Relaxed structures: amorphous SiO2/HfO2 with an oxide layer of 75% Ba and 25% Al

Each slab has the added oxide between SiO2 below and HfO2 above. Learned potentials melted, quenched and relaxed it. DFT then relaxed only its middle, for up to 12 steps.

A slab (Al2Ba6Hf24O105Si24), relaxed in r2SCAN:
161
Lattice="10.5 0 0 0 10.5 0 0 0 29" pbc="T T F"
O 7.549 8.555 5.051
O 9.002 6.321 5.232
O 10.416 8.448 5.188
O 5.518 10.246 5.396
O 6.22 2.295 5.583
Si 8.935 7.883 5.592
O 3.552 1.296 5.693
O 8.865 1.651 5.776
O 2.024 6.709 5.845
O 2.268 9.375 5.804
O 0.997 1.225 5.921
O 8.237 4.099 6.042
O 0.493 4.634 5.991
Si 5.123 1.172 6.073
Si 1.264 8.144 6.092
Si 6.49 9.203 6.13
Si 2.34 0.419 6.327
Si 7.66 2.62 6.295
Si 9.44 5.14 6.261
Si 10.136 1.412 6.746
Si 1.809 5.321 6.711
O 3.163 4.462 7.014
O 5.609 8.139 6.986
O 8.773 8.165 7.201
O 7.305 10.165 7.178
O 9.89 0.076 7.624
O 0.75 8.021 7.641
O 5.156 1.197 7.711
O 9.471 5.821 7.738
O 10.246 2.674 7.775
O 2.434 0.303 7.937
O 7.465 2.416 7.899
Si 8.641 9.618 7.903
O 1.423 5.681 8.264
O 5.323 3.706 8.411
Si 4.047 4.688 8.406
O 4.529 6.225 8.417
Si 0.167 6.698 8.437
Si 5.025 7.752 8.461
Si 6.013 2.256 8.608
O 3.753 8.69 8.878
Si 2.777 9.928 9.214
Si 0.078 2.533 9.387
O 8.917 9.431 9.469
O 1.688 2.627 9.625
O 6.118 7.921 9.675
O 3.336 4.573 9.867
O 10.381 7.111 9.912
O 1.341 9.526 9.857
O 10.159 1.114 10.015
Si 10.295 10.015 10.15
O 3.596 0.341 10.225
O 5.85 1.779 10.171
O 9.865 3.643 10.318
Si 2.522 3.474 10.719
Si 4.543 1.285 11.073
Si 6.513 7.97 11.267
O 3.648 2.585 11.503
O 7.515 9.196 11.616
O 7.292 6.61 11.744
Ba 1.446 7.333 11.694
O 10.171 9.599 11.697
O 1.48 4.171 11.772
Si 10.288 4 11.874
O 9.789 5.532 12.139
O 5.203 8.257 12.177
O 4.992 0.456 12.39
Si 8.828 9.267 12.558
Si 8.524 6.331 12.799
O 2.866 9.109 12.815
O 9.776 3.047 13.017
Si 4.395 9.467 13.005
O 9.212 7.786 13.149
O 8.663 10.315 13.71
Ba 7.514 1.912 13.815
O 8.11 5.614 14.14
O 4.811 9.532 14.57
Ba 3.553 6.834 15.282
O 5.634 5.694 15.374
Al 7.289 6.122 15.677
Ba 10.12 3.884 15.828
Ba 4.528 3.385 15.923
Ba 9.81 9.64 15.854
O 8.633 1.624 16.01
O 7.821 7.783 16.203
O 2.875 1.177 16.282
O 5.863 1.176 16.394
O 2.379 4.704 16.374
Hf 4.317 10.294 16.397
O 2.879 8.82 16.6
O 8.173 5.089 16.75
Hf 7.516 1.523 17.618
O 5.636 9.328 17.777
O 0.807 3.08 18.033
O 6.157 3.43 17.959
O 0.768 10.134 18.016
O 8.332 10.159 17.994
O 1.047 6.644 18.11
O 3.583 6.593 18.066
Hf 7.374 8.267 18.071
Hf 2.021 1.384 18.151
O 8.552 3.103 18.268
O 6.547 6.4 18.288
Al 7.533 4.707 18.386
Hf 2.344 4.855 18.356
O 3.418 2.865 18.471
Hf 2.378 8.296 18.473
O 3.44 10.474 18.621
O 9.077 8.133 19.255
O 9.006 5.085 19.498
Hf 10.028 3.076 19.634
Hf 5.078 3.201 19.621
Hf 5.012 6.524 19.611
Hf 9.997 10.088 19.592
Hf 10.285 6.566 19.681
Hf 5.045 9.899 19.681
O 3.853 4.872 19.828
O 5.949 1.276 19.864
O 9.052 1.29 19.873
O 3.812 8.255 19.915
O 1.122 1.334 20.059
O 6.393 4.745 20.128
O 1.049 4.803 20.069
O 1.024 8.394 20.105
O 6.389 8.358 20.083
O 5.16 3.07 21.75
O 10.412 3.073 21.74
O 5.161 6.567 21.749
O 10.413 6.566 21.739
O 5.165 10.067 21.747
O 10.416 10.065 21.739
O 2.44 3.062 21.941
O 7.687 3.066 21.945
O 2.44 6.561 21.944
O 7.689 6.564 21.945
O 2.442 10.062 21.938
O 7.69 10.065 21.94
Hf 1.33 1.311 22.223
Hf 6.577 1.314 22.233
Hf 1.326 4.812 22.226
Hf 6.575 4.816 22.235
Hf 1.329 8.311 22.224
Hf 6.578 8.315 22.233
Hf 3.91 3.061 23.334
Hf 9.165 3.065 23.327
Hf 3.912 6.561 23.334
Hf 9.166 6.563 23.328
Hf 3.912 10.061 23.331
Hf 9.166 10.063 23.325
O 5.208 1.315 23.705
O 10.46 1.317 23.693
O 5.205 4.816 23.708
O 10.458 4.817 23.701
O 5.207 8.314 23.704
O 10.46 8.313 23.696
O 2.765 1.31 23.755
O 8.02 1.314 23.755
O 2.764 4.809 23.756
O 8.018 4.814 23.758
O 2.765 8.313 23.755
O 8.019 8.316 23.756

A slab (Al2Ba6Hf24O105Si24), relaxed in r2SCAN:
161
Lattice="10.5 0 0 0 10.5 0 0 0 29" pbc="T T F"
O 6.747 2.186 5.145
O 5.884 4.93 5.059
O 7.482 9.965 5.212
O 4.007 6.961 5.344
O 6.456 7.503 5.357
O 4.28 2.982 5.508
O 2.395 1.121 5.627
O 2.08 8.963 5.552
Si 5.82 3.424 5.715
O 1.711 3.65 5.711
O 1.597 6.34 5.681
Si 5.43 6.338 5.787
Si 7.099 0.85 6.012
Si 2.645 7.499 6.033
Si 7.484 8.54 6.023
Si 2.865 2.581 6.148
O 9.919 5.189 6.131
O 8.898 7.745 6.07
Si 1.023 4.974 6.322
Si 1.762 10.338 6.382
O 0.201 0.15 6.712
O 5.765 0.5 6.912
O 8.332 1.097 7.032
Si 9.241 6.435 6.96
O 6.34 3.605 7.256
O 5.428 6.012 7.402
O 2.886 7.628 7.638
O 7.07 8.876 7.571
O 3.097 2.569 7.748
O 7.943 5.783 7.652
Si 9.657 0.679 7.842
O 2.472 10.2 7.826
O 1.308 4.886 7.925
Si 6.574 5.019 8.039
O 10.321 6.966 8.081
Si 6.027 9.979 8.162
O 10.076 2.051 8.636
Si 3.154 8.936 8.56
O 4.735 9.194 8.69
O 9.411 9.94 8.853
Si 0.724 5.955 9.025
Si 3.033 2.234 9.313
O 6.613 0.323 9.409
O 6.346 4.874 9.612
O 4.259 1.293 9.75
O 1.724 1.463 9.903
O 1.853 6.733 9.88
O 3.073 3.67 10.017
O 2.701 9.063 10.083
Si 0.181 1.862 10.188
O 10.346 5.3 10.213
Si 5.657 1.047 10.543
Si 9.508 9.652 10.461
O 0.184 8.568 10.729
Si 1.702 8.037 10.848
O 6.26 2.524 10.937
O 9.997 0.629 11.014
Si 6.143 4.14 11.105
Ba 6.386 7.402 11.105
O 8.224 9.152 11.244
O 0.063 3.055 11.256
Si 3.236 3.899 11.635
Si 0.331 4.623 11.64
O 4.686 4.689 11.653
O 5.509 0.079 11.795
O 7.226 4.811 12.026
O 1.941 4.858 11.984
O 2.233 8.044 12.33
O 3.248 2.576 12.485
Ba 2.972 0.183 12.799
O 10.118 5.189 12.94
Ba 7.458 10.267 13.496
O 6.612 7.558 13.579
Ba 1.381 6.781 14.218
Ba 8.094 4.607 14.302
O 4.955 0.632 14.651
O 0.592 0.828 14.933
O 4.553 3.756 14.953
O 4.278 6.947 15.006
Si 5.843 7.381 14.964
Al 5.336 2.251 15.219
O 7.09 2.329 15.453
O 6.12 8.865 15.702
O 1.401 8.959 15.832
O 2.326 5.233 15.931
O 6.419 6.075 15.857
Si 0.256 10.123 15.909
O 9.171 9.619 15.972
Hf 4.346 5.215 16.173
Al 5.17 10.393 16.256
Ba 2.134 2.255 16.58
O 4.947 1.791 16.924
O 3.767 10.015 17.24
Hf 7.709 8.881 17.276
O 8.623 7.059 17.433
O 0.655 0.114 17.514
O 6.541 0.106 17.511
Hf 7.029 2.299 17.513
O 0.458 3.999 17.588
O 8.267 3.97 17.595
O 5.789 4.131 17.57
O 0.684 7.325 17.703
Hf 1.684 5.57 17.83
Hf 2.08 8.886 17.92
O 3.246 7.124 17.985
O 6.206 7.539 17.959
O 3.37 4.512 18.071
Hf 7.177 5.683 18.069
O 8.723 1.751 18.601
O 8.772 9.211 18.941
Hf 4.657 0.344 19.096
Hf 9.736 3.74 19.096
Hf 10.044 0.392 19.235
Hf 9.806 7.32 19.179
O 3.473 1.955 19.267
Hf 4.616 3.58 19.271
Hf 4.747 7.635 19.291
O 6.073 2.125 19.515
O 8.619 5.604 19.517
O 3.382 9.241 19.508
O 0.728 9.066 19.639
O 0.508 2.138 19.705
O 0.697 5.601 19.677
O 5.704 5.636 19.66
O 5.898 9.254 19.766
O 4.749 0.381 21.327
O 9.998 0.384 21.325
O 4.745 3.871 21.329
O 9.994 3.871 21.335
O 4.747 7.371 21.323
O 9.996 7.37 21.325
O 2.022 0.374 21.516
O 7.272 0.378 21.523
O 2.019 3.87 21.529
O 7.27 3.874 21.532
O 2.018 7.368 21.514
O 7.269 7.376 21.52
Hf 0.902 2.121 21.815
Hf 6.154 2.125 21.817
Hf 0.902 5.618 21.814
Hf 6.154 5.624 21.812
Hf 0.907 9.122 21.802
Hf 6.157 9.126 21.81
Hf 3.488 0.371 22.907
Hf 8.742 0.375 22.91
Hf 3.49 3.869 22.912
Hf 8.738 3.873 22.918
Hf 3.487 7.368 22.902
Hf 8.738 7.374 22.907
O 2.339 2.117 23.341
O 4.778 2.123 23.286
O 7.59 2.124 23.346
O 10.03 2.121 23.289
O 2.34 5.624 23.338
O 4.778 5.623 23.279
O 7.589 5.629 23.34
O 10.029 5.626 23.286
O 2.34 9.119 23.327
O 4.778 9.122 23.274
O 7.591 9.125 23.338
O 10.03 9.126 23.269

A slab (Al2Ba6Hf24O105Si24), relaxed in r2SCAN:
161
Lattice="10.5 0 0 0 10.5 0 0 0 29" pbc="T T F"
O 0.84 8.941 5.024
O 9.098 7.178 5.266
O 5.346 7.885 5.343
O 3.725 9.862 5.287
O 8.989 4.465 5.528
O 6.382 10.398 5.477
O 1.665 0.791 5.59
O 8.192 1.866 5.683
O 4.191 5.452 5.719
O 6.791 5.821 5.743
Si 2.143 9.735 5.728
O 2.261 3.598 5.755
Si 9.937 8.491 5.803
Si 5.168 9.394 5.91
O 8.937 9.77 5.892
Si 8.383 5.905 6.013
Si 5.375 6.476 6.141
Si 7.77 0.373 6.191
Si 1.586 2.216 6.353
Si 9.028 3.075 6.38
Si 2.922 4.879 6.547
O 0.037 2.566 6.559
O 1.899 6.135 6.786
O 2.336 8.826 7.089
O 10.449 7.977 7.257
O 5.347 9.317 7.539
O 8.534 5.994 7.638
Si 1.474 7.513 7.565
O 2.355 1.893 7.739
O 5.153 6.781 7.738
O 7.542 0.557 7.787
O 8.458 3.424 7.878
O 3.437 4.273 7.978
Si 8.52 4.809 8.748
Si 5.214 8.133 8.654
Si 2.932 2.97 8.793
O 1.438 7.363 9.184
Si 7.207 10.268 9.212
O 10.019 4.585 9.443
O 6.656 8.659 9.366
O 4.193 2.399 9.606
O 10.213 1.874 9.773
O 4.106 7.948 9.766
O 0.52 9.786 9.78
O 1.844 3.397 9.895
O 7.439 5.031 9.878
O 6.121 0.659 9.991
Si 0.23 3.376 10.244
O 8.52 10.346 10.166
Si 10.029 0.406 10.418
Si 0.925 8.33 10.395
O 3.595 10.466 10.358
Si 4.693 1.173 10.545
Si 3.686 8.98 11.023
O 10.188 7.77 11.289
Ba 6.067 6.344 11.36
O 2.184 8.51 11.409
O 0.209 3.489 11.825
O 10.348 0.507 12.006
O 4.789 1.576 12.077
O 4.802 8.779 12.108
Ba 2.488 2.66 12.759
Si 9.748 7.71 12.868
O 8.066 7.912 12.95
Ba 6.401 10.366 13.293
Ba 8.969 4.012 13.48
Si 10.497 0.134 13.605
O 10.133 6.375 13.624
O 7.036 5.612 13.671
O 10.339 9.008 13.676
O 1.524 0.554 14.072
Si 7.341 7.061 14.222
O 9.293 0.936 14.335
O 5.876 7.816 14.407
O 4.159 3.539 14.475
O 3.426 6.308 14.636
O 6.529 2.197 14.95
Si 4.477 7.424 15.19
O 3.69 8.839 15.289
Si 5.026 2.575 15.44
O 8.234 7.347 15.537
O 4.177 1.186 15.707
Hf 2.571 10.367 15.777
O 9.302 3.263 15.901
O 1.638 3.932 15.941
Hf 8.186 1.581 16.031
Hf 3.413 4.815 16.018
O 7.449 10.165 15.988
Ba 0.469 6.934 16.117
O 0.767 9.818 16.254
O 4.96 6.685 16.565
Al 8.114 8.7 16.622
O 4.996 3.542 16.786
Hf 0.161 3.342 17.316
O 9.531 1.304 17.58
O 2.559 5.7 17.619
O 9.496 8.834 17.704
O 1.579 1.687 17.841
O 7.066 2.024 17.798
O 10.14 5.158 17.833
O 2.786 9.617 17.817
O 7.022 8.257 17.924
Ba 5.488 10.364 17.855
O 7.252 5.023 18.086
Hf 0.38 10.423 18.142
Hf 5.956 6.51 18.401
Al 5.895 3.362 18.516
O 4.558 2.063 18.978
O 4.855 4.816 19.054
O 9.658 3.201 19.339
O 4.29 7.385 19.314
Hf 8.783 5.093 19.402
Hf 8.309 1.628 19.501
Hf 2.75 1.862 19.506
Hf 3.028 5.447 19.486
Hf 2.834 8.622 19.593
Hf 8.422 8.573 19.57
O 9.471 6.949 19.723
O 9.598 10.39 19.736
O 2.049 3.664 19.894
O 1.847 0 19.988
O 7.025 3.31 20.005
O 1.747 7.069 19.967
O 7.026 10.481 19.959
O 6.936 7.019 20.075
O 2.976 1.751 21.66
O 8.225 1.762 21.652
O 8.228 5.248 21.652
O 2.978 5.257 21.659
O 8.223 8.75 21.651
O 2.974 8.753 21.66
O 0.451 1.755 21.846
O 5.699 1.755 21.847
O 5.702 5.254 21.845
O 0.448 8.755 21.846
O 5.697 8.755 21.848
O 0.454 5.256 21.851
Hf 1.568 0.005 22.142
Hf 6.814 0.005 22.135
Hf 1.571 3.505 22.143
Hf 6.822 3.505 22.137
Hf 1.57 7.006 22.144
Hf 6.817 7.005 22.134
Hf 4.236 1.753 23.242
Hf 9.483 1.754 23.236
Hf 4.238 5.253 23.24
Hf 9.483 5.252 23.238
Hf 4.233 8.753 23.243
Hf 9.481 8.753 23.235
O 2.942 0.003 23.614
O 8.191 0.006 23.6
O 2.947 3.506 23.612
O 8.194 3.506 23.613
O 2.944 7.006 23.616
O 8.193 7.002 23.604
O 0.131 0.004 23.664
O 5.384 0.004 23.667
O 0.136 3.502 23.666
O 5.389 3.504 23.665
O 0.133 7.006 23.668
O 5.387 7.003 23.664

A slab (Al2Ba6Hf24O105Si24), relaxed in r2SCAN:
161
Lattice="10.5 0 0 0 10.5 0 0 0 29" pbc="T T F"
O 9.739 0.756 5.109
O 1.187 9.284 5.238
O 9.006 8.667 5.436
O 8.738 3.546 5.535
O 8.251 6.157 5.52
Si 10.173 9.781 5.695
O 3.973 8.956 5.838
O 2.245 6.961 5.895
O 6.047 0.08 5.954
Si 9.345 2.083 6.019
O 5.645 2.652 6.045
O 3.972 4.904 6.044
O 6.487 8.022 6.107
Si 2.411 8.58 6.11
Si 8.047 7.609 6.234
Si 8.325 4.835 6.457
Si 5.438 9.182 6.513
O 3.032 2.526 6.563
O 0.265 2.458 6.685
Si 4.377 3.445 6.677
Si 6.451 1.424 6.757
Si 2.793 5.747 6.824
O 8.058 1.578 6.88
Si 1.647 2.975 7.318
O 1.712 4.614 7.295
O 6.914 4.845 7.304
O 10.213 9.863 7.316
O 9.506 5.06 7.57
O 2.159 9.079 7.646
O 8.411 7.379 7.842
O 3.34 6.514 8.136
O 4.755 3.789 8.237
O 0.404 7.352 8.239
O 5.422 9.258 8.156
O 5.941 1.275 8.29
Si 0.667 8.96 8.26
Si 9.608 6.411 8.468
O 1.731 2.239 8.747
Si 6.05 4.673 8.685
O 8.027 10.099 8.786
Si 6.423 10.313 8.953
O 9.802 1.434 9.541
O 5.438 5.918 9.498
O 7.16 3.997 9.653
Si 3.913 6.615 9.663
O 0.12 9.503 9.706
Si 9.23 10.449 9.893
Si 0.596 2.302 9.973
O 9.409 6.159 10.038
O 0.122 3.83 10.207
O 4.313 8.009 10.264
O 6.16 10.117 10.523
Ba 3.355 10.224 10.634
O 2.834 5.886 10.653
Si 9.98 5.024 11.088
Si 7.308 3.627 11.233
O 1.26 1.651 11.272
O 8.477 10.264 11.304
O 7.718 2.095 11.433
Ba 6.7 7.531 11.398
O 5.338 1.424 11.632
Si 6.943 0.645 11.756
O 8.578 4.545 11.818
O 5.84 3.973 11.858
O 0.596 5.682 12.045
Si 2.108 6.433 12.043
O 1.974 8.041 12.081
O 3.284 2.76 12.36
Si 4.906 2.728 12.473
Si 1.969 1.793 12.785
O 2.409 0.232 13.037
O 6.798 0.204 13.305
O 2.964 5.911 13.34
O 5.37 7.157 13.291
Al 2.003 9.045 13.615
O 1.179 2.56 13.901
O 5.293 2.664 14.012
Si 4.058 6.87 14.222
O 0.466 8.877 14.39
O 3.348 8.308 14.477
Al 6.47 1.486 14.627
O 7.979 2.152 15.056
Ba 9.725 3.825 15.162
Ba 3.197 3.733 15.354
Ba 6.492 8.406 15.406
O 4.574 6.109 15.561
O 8.749 6.917 15.807
O 5.578 0.771 15.927
O 1.209 6.172 15.967
Hf 0.034 7.752 15.952
Ba 8.513 0.63 17.062
O 0.121 1.982 17.391
O 0.135 9.506 17.362
O 3.115 1.867 17.5
O 6.724 4.611 17.633
O 10.048 4.596 17.645
O 6.614 7.118 17.607
O 3.213 4.571 17.7
O 6.449 9.725 17.677
O 3.161 9.83 17.664
Hf 4.818 0.509 17.773
O 3.204 7.086 17.761
O 10.239 7.058 17.91
Hf 1.511 0.667 18.02
Hf 4.92 5.974 17.962
Hf 8.392 5.998 17.953
Hf 1.514 5.954 18.072
O 5.187 2.171 18.921
O 8.38 2.275 18.972
Hf 10.205 3.209 19.102
Hf 3.246 3.211 19.181
Hf 6.785 3.423 19.25
Hf 3.213 8.501 19.246
Hf 6.696 8.554 19.251
Hf 10.175 8.596 19.271
O 8.388 7.382 19.402
O 1.508 2.088 19.503
O 1.481 7.403 19.549
O 4.969 7.376 19.471
O 1.456 4.597 19.614
O 4.929 4.67 19.64
O 8.524 9.859 19.629
O 8.432 4.748 19.678
O 1.396 9.944 19.669
O 4.883 9.959 19.668
O 3.209 3.53 21.333
O 6.697 3.527 21.336
O 10.184 3.529 21.331
O 3.219 8.781 21.326
O 6.709 8.778 21.331
O 10.199 8.78 21.329
O 3.204 0.809 21.52
O 6.703 0.809 21.529
O 10.2 0.807 21.522
O 3.207 6.056 21.529
O 6.703 6.058 21.535
O 10.201 6.055 21.529
Hf 1.452 4.949 21.813
Hf 4.955 4.943 21.822
Hf 8.449 4.943 21.819
Hf 1.453 10.198 21.806
Hf 4.955 10.194 21.81
Hf 8.451 10.193 21.812
Hf 3.201 2.279 22.914
Hf 6.699 2.28 22.921
Hf 10.196 2.28 22.914
Hf 3.21 7.534 22.914
Hf 6.707 7.534 22.921
Hf 10.205 7.532 22.915
O 1.45 1.139 23.332
O 4.947 1.134 23.337
O 8.452 1.134 23.339
O 1.444 3.579 23.281
O 4.949 3.577 23.299
O 8.443 3.577 23.297
O 1.456 6.392 23.338
O 4.954 6.388 23.346
O 8.458 6.387 23.343
O 1.46 8.832 23.278
O 4.96 8.83 23.289
O 8.456 8.829 23.292

A slab (Al2Ba6Hf24O105Si24), relaxed in r2SCAN:
161
Lattice="10.5 0 0 0 10.5 0 0 0 29" pbc="T T F"
O 0.157 7.94 5.226
O 8.508 2.124 5.259
O 2.84 7.321 5.309
O 8 7.351 5.27
O 0.565 1.267 5.413
O 2.162 9.77 5.423
O 5.884 2.443 5.498
O 5.411 6.386 5.474
O 3.276 1.653 5.63
O 7.429 4.682 5.627
O 9.048 9.944 5.625
Si 1.643 8.293 5.806
Si 9.534 1 5.892
Si 7.337 3.072 5.932
Si 6.974 6.236 5.945
Si 9.2 8.319 5.876
Si 1.981 0.748 6.039
Si 3.934 6.487 6.168
Si 4.66 1.943 6.448
O 3.195 5.057 6.393
O 4.979 0.571 7.264
O 1.437 8.235 7.403
O 9.583 1.3 7.495
O 7.467 2.858 7.54
O 4.41 3.12 7.537
O 7.012 6.582 7.547
O 9.196 7.953 7.479
O 4.149 7.168 7.61
O 1.915 0.639 7.684
Si 3.121 4.091 7.681
O 1.792 3.168 7.813
O 7.395 0.229 8.11
Si 8.22 1.629 8.299
Si 5.835 0.018 8.517
Si 8.152 7.243 8.507
Si 1.863 1.843 8.776
O 5.614 8.967 8.875
O 2.904 4.999 8.989
Si 4.541 7.757 9.041
Si 1.678 8.327 8.999
O 8.905 5.866 9.055
O 3.217 8.561 9.498
O 1.27 6.893 9.603
O 5.594 1.105 9.724
O 3.183 1.906 9.682
O 8.392 1.973 9.819
O 0.826 9.425 9.806
O 0.682 1.867 9.878
O 7.968 8.108 9.853
Si 1.871 5.511 10.148
O 5 6.614 10.125
O 4.949 3.829 10.315
Si 4.592 2.224 10.365
O 0.449 4.776 10.486
Si 9.426 5.396 10.493
O 8.487 4.228 11.149
Si 4.584 5.263 11.06
Si 8.357 2.615 11.265
O 2.964 5.507 11.356
Si 0.698 1.913 11.524
Si 8.456 8.05 11.456
Si 0.732 9.399 11.452
O 9.312 6.603 11.576
O 9.636 9.157 11.776
O 4.497 1.857 11.935
O 1.1 0.404 12.014
O 9.646 2.104 12.075
O 7.079 2.185 12.095
O 1.533 3 12.288
O 1.683 8.418 12.258
O 5.313 5.353 12.483
O 7.269 8.171 12.458
Ba 4.757 8.248 12.858
Si 5.788 1.727 12.961
O 5.74 0.225 13.495
Ba 10.012 4.469 13.84
Ba 2.85 1.968 14.142
O 5.569 2.782 14.148
Hf 5.6 4.872 14.494
Ba 0.733 8.503 14.612
O 5.562 6.855 14.851
O 7.611 4.497 15.012
O 3.619 4.564 14.979
O 1 3.288 15.41
O 3.452 8.402 15.428
O 1.667 0.124 15.714
Ba 6.745 10.478 15.703
O 0.776 6.176 15.981
Hf 2.171 4.628 16.277
O 4.315 1.127 16.509
Hf 4.7 7.004 16.679
Hf 3.175 9.898 16.67
O 5.705 5.133 16.762
O 7.794 2.019 16.915
Hf 7.537 4.054 16.943
O 2.997 6.22 17.289
O 10.155 8.666 17.28
O 5.33 8.916 17.258
Ba 0.273 1.675 17.44
O 9.485 4.062 17.511
O 2.566 3.296 17.826
Hf 1.006 7.093 17.794
O 2.321 8.66 17.979
O 5.9 3.113 18.246
Hf 4.135 1.969 18.288
O 8.77 0.193 18.677
O 2.782 0.53 18.761
Hf 7.366 1.552 18.834
O 7.567 5.215 18.793
O 5.305 6.792 18.79
O 5.663 0.498 18.947
O 9.699 6.765 18.878
O 1.22 5.435 18.983
Hf 9.39 8.821 19.122
Hf 9.62 4.799 19.346
Hf 5.729 4.937 19.315
Hf 5.691 8.884 19.255
Al 2.172 4.074 19.584
Al 2.372 9.499 19.635
O 7.525 8.398 19.842
O 7.931 3.03 19.941
O 0.603 3.225 19.888
O 3.946 3.567 19.86
O 0.748 8.744 19.896
O 3.909 8.677 19.988
O 2.348 4.528 21.527
O 5.845 4.534 21.524
O 9.346 4.528 21.522
O 2.349 9.776 21.526
O 5.846 9.783 21.523
O 9.343 9.779 21.523
O 2.345 1.999 21.719
O 5.845 2.006 21.717
O 9.347 2.002 21.719
O 2.345 7.249 21.72
O 5.846 7.256 21.723
O 9.346 7.251 21.713
Hf 0.597 3.116 22.008
Hf 4.095 3.119 22.008
Hf 7.596 3.12 22.006
Hf 0.596 8.365 22.005
Hf 4.094 8.368 22.01
Hf 7.596 8.37 22.006
Hf 2.345 0.529 23.11
Hf 5.845 0.533 23.107
Hf 9.344 0.53 23.108
Hf 2.345 5.779 23.112
Hf 5.845 5.783 23.111
Hf 9.345 5.782 23.106
O 0.595 1.677 23.538
O 4.095 1.679 23.534
O 7.594 1.68 23.532
O 0.595 4.486 23.48
O 4.097 4.487 23.483
O 7.596 4.488 23.479
O 0.593 6.928 23.534
O 4.093 6.928 23.538
O 7.598 6.93 23.533
O 0.594 9.735 23.477
O 4.097 9.737 23.483
O 7.596 9.738 23.481

A slab (Al2Ba6Hf24O105Si24), relaxed in r2SCAN:
161
Lattice="10.5 0 0 0 10.5 0 0 0 30" pbc="T T F"
O 2.934 7.616 5.416
O 2.021 5.082 5.57
O 2.283 10.496 5.784
O 10.009 3.853 5.935
O 4.697 5.555 5.974
Si 3.159 6.142 6.1
O 1.854 2.555 6.19
O 7.084 4.106 6.191
Si 2.674 8.983 6.298
Si 1.091 3.98 6.368
O 6.705 0.15 6.549
O 9.384 10.019 6.745
Si 2.622 1.268 6.768
O 4.266 1.364 6.756
Si 8.585 3.684 6.781
Si 6.032 5.204 6.864
O 4.204 9.258 6.875
O 8.49 2.088 7.125
O 6.965 6.523 7.118
O 1.292 8.655 7.13
Si 5.177 0.056 7.155
Si 8.154 0.487 7.276
O 9.471 7.399 7.348
Si 10.236 8.835 7.541
O 2.877 6.383 7.687
O 1.141 4.42 7.934
O 8.774 4.814 7.962
Si 8.352 6.4 7.98
O 2.164 1.002 8.328
O 5.543 4.683 8.338
O 5.476 10.496 8.718
Si 2.068 5.465 8.751
O 8.065 0.122 8.854
O 10.206 9.215 9.121
O 8.185 6.741 9.525
O 3.29 4.752 9.613
Si 4.907 4.739 9.837
Si 2.234 1.138 9.938
O 1.043 5.977 9.876
Si 9.014 9.985 9.976
Si 4.967 0.275 10.185
O 3.802 1.39 10.234
O 5.505 3.401 10.523
O 1.928 10.187 10.59
O 1.365 2.26 10.695
O 4.453 9.354 10.768
O 5.348 5.935 10.852
O 8.142 8.94 10.864
O 9.432 0.68 10.961
Si 8.523 7.367 10.964
O 2.364 7.737 11.038
O 6.064 0.878 11.198
Si 1.086 6.784 11.265
Si 2.948 9.176 11.339
O 10.082 7.35 11.392
Si 6.105 2.462 11.666
O 7.696 2.667 11.858
O 7.655 6.584 12.044
Si 8.789 1.479 12.244
Si 1.131 2.449 12.319
Si 6.054 6.298 12.311
O 10.033 2.463 12.665
O 1.333 6.254 12.788
O 1.78 3.75 12.901
O 3.117 9.545 12.913
O 5.214 2.556 13.028
O 1.672 1.14 13.095
O 5.416 7.471 13.136
O 6.172 4.942 13.251
O 8.197 0.569 13.39
O 0.651 9.141 13.497
Ba 5.746 9.859 13.635
Si 1.86 10.183 13.777
Al 0.679 7.46 14.022
Si 5.225 3.871 14.065
Al 2.095 5.063 14.09
O 3.781 4.498 14.366
Ba 8.914 4.048 14.659
O 9.736 6.953 14.803
O 1.903 6.952 15.186
O 6.167 3.369 15.303
O 2.131 10.401 15.312
O 0.92 4.622 15.36
Ba 9.409 9.93 15.499
Ba 1.899 2.407 16.093
O 5.313 9.131 16.1
O 9.845 1.871 16.292
Ba 6.506 6.651 16.358
Hf 0.279 6.32 16.585
O 8.982 5.412 16.828
O 4.623 4.469 17.027
O 0.021 8.299 17.08
Ba 2.863 8.614 17.12
O 7.261 1.173 17.256
O 7.737 8.88 17.326
O 4.677 1.276 17.432
Hf 5.908 2.954 17.352
Hf 6.147 10.034 17.582
Hf 9.066 1.846 18.047
O 7.688 3.489 18.05
O 2.194 6.249 18.129
O 2.498 3.211 18.549
O 10.254 3.461 18.504
O 2.055 0.142 18.607
O 5.052 6.729 18.578
Hf 3.855 5.146 18.709
O 10.259 6.497 18.698
Hf 9.183 8.359 18.716
O 9.637 10.463 18.661
Hf 8.852 5.005 18.948
Hf 3.437 1.506 19.021
O 7.727 6.748 18.962
O 5.171 3.456 19.332
O 5.553 9.421 19.396
O 0.301 8.55 20.04
Hf 0.999 3.439 20.11
Hf 1.387 6.825 20.057
Hf 6.192 7.42 20.14
Hf 0.639 0.031 20.196
O 2.519 4.982 20.376
O 9.949 1.725 20.522
O 3.025 8.012 20.46
O 7.753 8.947 20.495
O 4.578 1.175 20.579
O 2.017 1.66 20.56
O 7.742 4.394 20.594
O 10.267 5.003 20.646
Hf 5.993 3.648 21.249
O 5.1 5.611 21.215
Hf 6.004 10.331 21.332
O 6.944 1.805 21.474
O 7.471 6.77 21.753
O 5.473 8.283 21.969
O 1.946 10.091 21.967
O 1.581 3.447 22.093
O 1.8 6.707 22.107
O 9.957 10.066 22.091
Hf 3.157 1.455 22.229
Hf 8.796 5.135 22.347
O 9.842 6.925 22.345
Hf 8.763 1.312 22.382
O 4.205 3.273 22.382
Hf 3.1 5.068 22.407
Hf 3.388 8.492 22.416
O 9.451 3.231 22.586
O 4.384 10.416 22.654
Hf 8.459 8.434 22.752
O 7.456 10.228 22.75
O 6.887 4.647 23.127
Hf 6.013 6.511 23.206
O 4.018 6.658 23.467
Hf 0.764 10.165 23.68
Hf 0.588 3.28 23.787
Hf 0.703 6.818 23.806
O 1.976 1.496 23.892
O 2.057 8.543 24.046
O 9.972 1.315 24.074
O 1.969 4.922 24.115
O 9.993 5.106 24.127
O 7.289 7.638 24.157
O 10.03 8.575 24.231
